Relaxed surfaces of TlInSe2 (R-3m)

Miller indices refer to the conventional cell with roughly a = 4.0 Å, c = 22.7 Å. A slab's termination, or an adsorbate's site, needn't be the most stable one. Unless it was free, the lattice is the bulk crystal's, which may come from another functional.

A (0001) slab (4 In, 8 Se and 4 Tl atoms), relaxed in r2SCAN:
16
Lattice="4.0454 0 0 0 7.0068 0 0 0 29.7882" pbc="T T F"
Tl 0 0.028 7.578
Se 0 2.347 9.534
Se 2.023 5.854 9.503
In 2.023 1.196 11.001
In 0 4.653 11.096
Se 2.023 3.515 12.585
Se 0 6.997 12.559
Tl 2.023 5.866 14.804
Tl 0 2.309 14.984
Se 2.023 1.178 17.229
Se 0 4.66 17.203
In 2.023 3.521 18.692
In 0 6.978 18.788
Se 0 2.321 20.285
Se 2.023 5.827 20.254
Tl 2.023 1.14 22.211

A (0001) slab (2 In, 4 Se and 2 Tl atoms), relaxed in r2SCAN with the first 3 atoms held:
8
Lattice="4.0454 0 0 -2.0227 3.5034 0 0 0 27.4633" pbc="T T F"
In 2.023 1.168 11.047
Se 0 0 12.569
Tl 0 2.336 14.894
Tl 0 0 7.386
Se 0 2.336 9.309
Se 2.023 1.168 16.812
In 0 0 18.592
Se 0 2.336 19.899

A (10-14) slab (5 In, 10 Se and 5 Tl atoms), relaxed in r2SCAN:
20
Lattice="4.0454 0 0 0 9.001 0 0 0 26.7953" pbc="T T F"
Se 0 6.11 7.156
Tl 2.023 3.333 7.283
Se 0 0.78 7.545
In 2.023 7.818 7.703
In 0 0.942 10.322
Tl 0 5.406 10.296
Se 2.023 7.996 10.354
Se 2.023 2.82 10.473
Se 0 0.827 13.128
In 2.023 2.682 13.398
Tl 2.023 7.183 13.398
Se 0 4.538 13.667
Se 2.023 2.545 16.322
Se 2.023 6.37 16.442
In 0 4.423 16.473
Tl 0 8.96 16.499
In 2.023 6.548 19.093
Se 0 4.585 19.251
Tl 2.023 2.032 19.513
Se 0 8.256 19.64

A (10-17) slab (14 In, 28 Se and 14 Tl atoms), relaxed in r2SCAN:
56
Lattice="8.0907 0 0 -2.0227 11.226 0 0 0 31.2081" pbc="T T F"
Tl 6.066 10.704 7.318
Se 4.07 8.547 8.144
Se -0.025 8.571 8.155
Se 0.001 4.942 8.674
Se 4.046 4.929 8.721
In 2.023 6.721 8.808
In 6.072 6.761 8.819
Tl 2.041 2.507 9.496
Tl 6.05 2.479 9.538
Se -0.007 0.076 10.371
Se 4.051 0.082 10.397
In 4.036 9.446 10.753
In 0.009 9.453 10.756
Se 2.023 7.583 11.322
Se 6.066 7.576 11.356
Tl -0.004 5.08 11.938
Tl 4.049 5.09 11.973
Se 2.014 2.655 12.78
Se 6.076 2.658 12.784
In 4.045 0.776 13.08
In 0 0.787 13.159
Se -0.01 10.132 13.439
Se 4.056 10.132 13.45
Tl 2.025 7.645 14.515
Tl 6.067 7.687 14.493
Se 0 5.186 15.339
Se 4.045 5.196 15.379
In 2.031 3.318 15.597
In 6.06 3.314 15.611
Se 4.045 1.435 15.83
Se 0 1.445 15.869
Tl 0.001 10.171 16.715
Tl 4.043 10.213 16.693
Se 2.012 7.726 17.759
Se 6.078 7.726 17.769
In 0 5.844 18.049
In 4.045 5.856 18.128
Se 2.015 3.973 18.424
Se 6.076 3.977 18.428
Tl 4.041 1.542 19.235
Tl 0.004 1.552 19.27
Se 0.002 10.281 19.852
Se 4.045 10.275 19.886
In 2.032 8.412 20.455
In 6.059 8.405 20.452
Se 0.007 6.556 20.837
Se 4.04 6.55 20.811
Tl 6.05 4.125 21.712
Tl 2.04 4.152 21.67
In -0.004 11.096 22.389
In 4.045 11.136 22.4
Se -0.001 1.69 22.534
Se 4.045 1.703 22.487
Se 1.998 9.311 23.064
Se 6.093 9.287 23.053
Tl 0.002 7.154 23.89

A (1 0 -1 10) slab (7 In, 14 Se and 7 Tl atoms), relaxed in r2SCAN:
28
Lattice="4.0454 0 0 0 13.9847 0 0 0 27.2221" pbc="T T F"
Se 0 2.795 7.294
Tl 0 7.882 8.061
In 2.023 1.159 8.172
Se 0 13.27 8.472
Se 2.023 5.902 9.085
Tl 2.023 11.102 9.627
In 0 4.016 9.706
Se 2.023 2.305 10.581
Se 0 8.763 11.041
Tl 0 13.964 11.616
In 2.023 6.961 11.687
Se 0 5.171 12.253
Se 2.023 11.69 12.925
Tl 2.023 2.925 13.611
In 0 9.918 13.611
Se 2.023 8.146 14.297
Se 0 0.68 14.969
In 2.023 12.874 15.535
Tl 0 5.872 15.606
Se 0 11.073 16.181
Se 2.023 3.546 16.641
In 0 1.835 17.516
Tl 2.023 8.734 17.595
Se 2.023 13.934 18.137
Se 0 6.566 18.75
In 2.023 4.692 19.05
Tl 0 11.954 19.161
Se 0 3.056 19.928
